Relaxed surfaces of CaNb2O4 (Cmcm)

Miller indices refer to the conventional cell with roughly a = 3.4 Å, b = 9.8 Å, c = 10.5 Å. A slab's termination, or an adsorbate's site, needn't be the most stable one. Unless it was free, the lattice is the bulk crystal's, which may come from another functional.

A (110) slab (8 Ca, 16 Nb and 32 O atoms), relaxed in r2SCAN:
56
Lattice="5.1346 0 0 0 10.2457 0 0 0 27.4386" pbc="T T F"
O 3.003 5.379 8.02
O 3.003 9.99 8.02
O 4.897 7.684 8.119
O 0.851 0.948 8.458
O 0.851 4.174 8.458
Nb 4.795 5.683 8.475
Nb 4.795 9.686 8.475
Ca 2.466 7.684 8.722
Ca 5.04 2.561 9.635
Nb 2.324 0.534 9.909
Nb 2.324 4.589 9.909
O 1.234 6.293 10.087
O 1.234 9.076 10.087
O 2.776 2.561 10.163
Nb 4.509 5.763 11
O 3.872 7.684 11.008
Nb 4.509 9.605 11
O 0.515 1.075 11.437
O 0.515 4.048 11.437
Ca 1.703 7.684 11.907
O 2.893 0.158 12.009
O 2.893 4.965 12.009
Ca 3.976 2.561 12.483
O 0.197 6.253 13.115
O 0.197 9.116 13.115
Nb 1.312 0.603 13.358
Nb 1.312 4.52 13.358
O 1.914 2.561 13.554
O 2.865 7.684 13.885
Nb 3.467 5.726 14.081
Nb 3.467 9.642 14.081
O 4.581 1.13 14.324
O 4.581 3.993 14.324
Ca 0.802 7.684 14.956
O 1.885 5.281 15.429
O 1.885 10.088 15.429
Ca 3.075 2.561 15.531
O 4.263 6.198 16.002
O 4.263 9.171 16.002
Nb 0.27 0.64 16.438
O 0.907 2.561 16.43
Nb 0.27 4.482 16.438
O 2.003 7.684 17.276
O 3.544 1.17 17.352
O 3.544 3.953 17.352
Nb 2.455 5.657 17.53
Nb 2.455 9.711 17.53
Ca 4.873 7.684 17.804
Ca 2.313 2.561 18.717
Nb 5.118 0.56 18.964
Nb 5.118 4.563 18.964
O 3.928 6.071 18.981
O 3.928 9.297 18.981
O 5.016 2.561 19.32
O 1.775 0.256 19.419
O 1.775 4.867 19.419

A (001) slab (8 Ca, 16 Nb and 32 O atoms, net moment 1.8 μB), relaxed in r2SCAN:
56
Lattice="3.3581 0 0 0 9.7045 0 0 0 35.5114" pbc="T T F"
O 1.685 0.557 7.656
Ca 0.006 8.802 7.715
O 1.685 7.312 8.459
O 0.006 2.58 9.15
Nb 1.685 1.204 9.431
Nb 0.006 6.387 9.54
O 0.006 0.092 10.009
O 1.685 5.024 10.398
Nb 0.006 3.858 10.623
Nb 1.685 8.379 10.592
O 1.685 2.382 11.157
O 0.006 7.218 11.424
Ca 0.006 1.212 12.552
O 0.006 4.351 12.591
O 1.685 9.262 12.608
Ca 1.685 6.041 12.69
O 1.685 2.329 14.082
O 0.006 7.22 14.14
Nb 1.685 8.591 14.522
Nb 0.006 3.706 14.554
O 1.685 4.802 15.146
O 0.006 9.693 15.165
Nb 1.685 1.065 15.771
Nb 0.006 5.913 15.78
O 0.006 2.457 16.267
O 1.685 7.3 16.254
O 1.685 0.382 17.723
Ca 1.685 3.555 17.747
O 0.006 5.232 17.717
Ca 0.006 8.405 17.714
O 0.006 2.433 19.202
O 1.685 7.297 19.184
Nb 1.685 1.055 19.679
Nb 0.006 5.904 19.674
O 1.685 4.8 20.292
O 0.006 9.655 20.269
Nb 0.006 3.711 20.908
Nb 1.685 8.559 20.886
O 1.685 2.312 21.379
O 0.006 7.187 21.358
O 0.006 4.395 22.85
O 1.685 9.236 22.825
Ca 0.006 1.217 22.903
Ca 1.685 6.076 22.867
O 1.685 2.394 24.279
O 0.006 7.204 24.256
Nb 0.006 3.726 24.811
Nb 1.685 8.557 24.779
O 0.006 9.68 25.316
O 1.685 4.819 25.425
Nb 1.685 1.113 25.958
Nb 0.006 6.004 26.08
O 1.685 7.262 26.34
O 0.006 2.531 26.571
Ca 1.685 3.79 27.725
O 0.006 5.237 27.838

A (130) slab (10 Ca, 20 Nb and 40 O atoms, net moment 4.2 μB), relaxed in r2SCAN:
70
Lattice="6.9941 0 0 0 10.2457 0 0 0 26.1459" pbc="T T F"
Ca 5.416 7.684 7.646
O 0.948 7.684 7.78
O 6.206 5.479 7.921
O 6.206 9.889 7.921
O 3.496 6.178 8.203
O 3.496 9.191 8.203
Nb 1.257 5.787 8.31
Nb 1.257 9.582 8.31
Nb 4.559 0.577 8.689
Nb 4.559 4.546 8.689
O 5.087 2.561 8.782
O 2.341 1.072 9.1
O 2.341 4.051 9.1
Ca 0.526 2.561 9.342
O 5.773 7.684 9.916
Ca 3.298 7.684 9.955
Nb 6.289 5.721 10.274
Nb 6.289 9.647 10.274
O 1.414 6.269 10.367
O 1.414 9.099 10.367
O 4.363 0.262 10.711
O 4.363 4.861 10.711
Nb 2.298 0.638 11.123
Nb 2.298 4.485 11.123
O 0.142 1.114 11.325
O 0.142 4.008 11.325
Ca 5.161 2.561 11.6
O 2.786 2.561 11.659
Ca 0.959 7.684 12.196
O 3.43 7.684 12.269
O 6.041 6.2 12.509
O 6.041 9.169 12.509
Nb 3.903 5.724 12.694
Nb 3.903 9.644 12.694
O 1.896 0 13.073
O 1.896 5.123 13.073
Nb 6.883 0.601 13.452
Nb 6.883 4.522 13.452
O 4.744 1.077 13.636
O 4.744 4.046 13.636
O 0.362 2.561 13.877
Ca 2.833 2.561 13.95
O 1.005 7.684 14.487
Ca 5.625 7.684 14.546
O 3.649 6.237 14.821
O 3.649 9.131 14.821
Nb 1.494 5.761 15.023
Nb 1.494 9.608 15.023
O 6.422 5.385 15.434
O 6.422 9.983 15.434
O 2.377 1.146 15.778
O 2.377 3.977 15.778
Nb 4.496 0.599 15.872
Nb 4.496 4.524 15.872
Ca 0.494 2.561 16.191
O 5.013 2.561 16.23
Ca 3.265 7.684 16.804
O 1.45 6.195 17.046
O 1.45 9.174 17.046
O 5.698 7.684 17.364
Nb 6.226 5.7 17.456
Nb 6.226 9.668 17.456
Nb 2.534 0.664 17.836
Nb 2.534 4.459 17.836
O 0.295 1.055 17.943
O 0.295 4.068 17.943
O 4.58 0.356 18.225
O 4.58 4.766 18.225
O 2.843 2.561 18.366
Ca 5.369 2.561 18.5

A (131) slab (10 Ca, 20 Nb and 40 O atoms, net moment 6.3 μB), relaxed in r2SCAN with the first 23 atoms held:
70
Lattice="6.9941 0 0 2.4185 10.5072 0 0 0 25.8788" pbc="T T F"
Nb 4.128 8.447 11.054
O 2.157 8.958 11.554
Nb 7.18 9.468 12.053
O 5.008 9.904 12.322
O 3.882 4.632 12.406
Ca 5.862 6.144 12.376
O 8.234 6.134 12.417
Nb 1.71 4.122 12.46
O 6.733 3.446 12.689
Nb 4.762 2.769 12.919
Ca 0.609 0.748 13.003
O 5.231 0.757 12.962
O 2.59 2.26 12.973
O 3.882 7.494 13.057
Nb 8.704 7.93 13.325
O 6.733 8.441 13.825
Nb 4.762 8.952 14.325
Ca 3.444 5.627 14.648
O 2.59 9.388 14.594
Nb 6.285 3.606 14.731
O 1.463 4.115 14.678
O 5.815 5.618 14.689
O 4.314 2.929 14.961
O 0.185 0.32 7.853
O 1.583 5.567 7.86
Ca 3.547 6.886 7.896
O 6.004 7.052 7.943
O 4.532 4.486 8.049
Nb 6.568 5.169 7.999
Nb 2.187 0.151 8.054
Ca 5.473 1.743 8.436
O 3.107 1.811 8.403
Nb 2.555 3.827 8.421
O 7.333 3.278 8.553
O 8.394 8.405 8.783
O 4.14 8.803 8.825
Nb 6.417 8.757 8.884
Nb 2.488 9.932 9.674
O 7.406 10.427 10.099
Nb 4.13 4.625 10.159
O 6.238 5.123 10.158
O 3.612 6.601 10.232
Ca 8.26 6.576 10.171
O 2.145 3.891 10.406
O 0.508 1.275 10.717
O 4.978 2.778 10.694
Nb 7.147 3.23 10.654
Ca 3.021 1.232 10.795
O 6.216 7.99 10.849
O 7.22 1.764 15.047
O 2.83 0.265 15.151
Ca 5.262 0.34 15.236
Nb 2.295 2.242 15.201
O 8.474 6.969 15.311
Nb 6.353 7.448 15.719
Nb 2.412 8.512 16.565
O 4.629 8.516 16.625
O 7.403 8.989 16.559
O 6.211 3.461 16.874
Nb 3.881 2.972 16.962
O 3.427 4.988 16.984
Ca 8.04 5.143 16.997
O 1.935 2.378 17.376
Nb 4.25 6.664 17.448
O 2.842 10.391 17.374
Ca 5.343 10.466 17.44
O 4.825 1.281 17.461
O 6.232 6.427 17.469
Nb 6.901 1.715 17.603
O 2.455 7.413 18.103
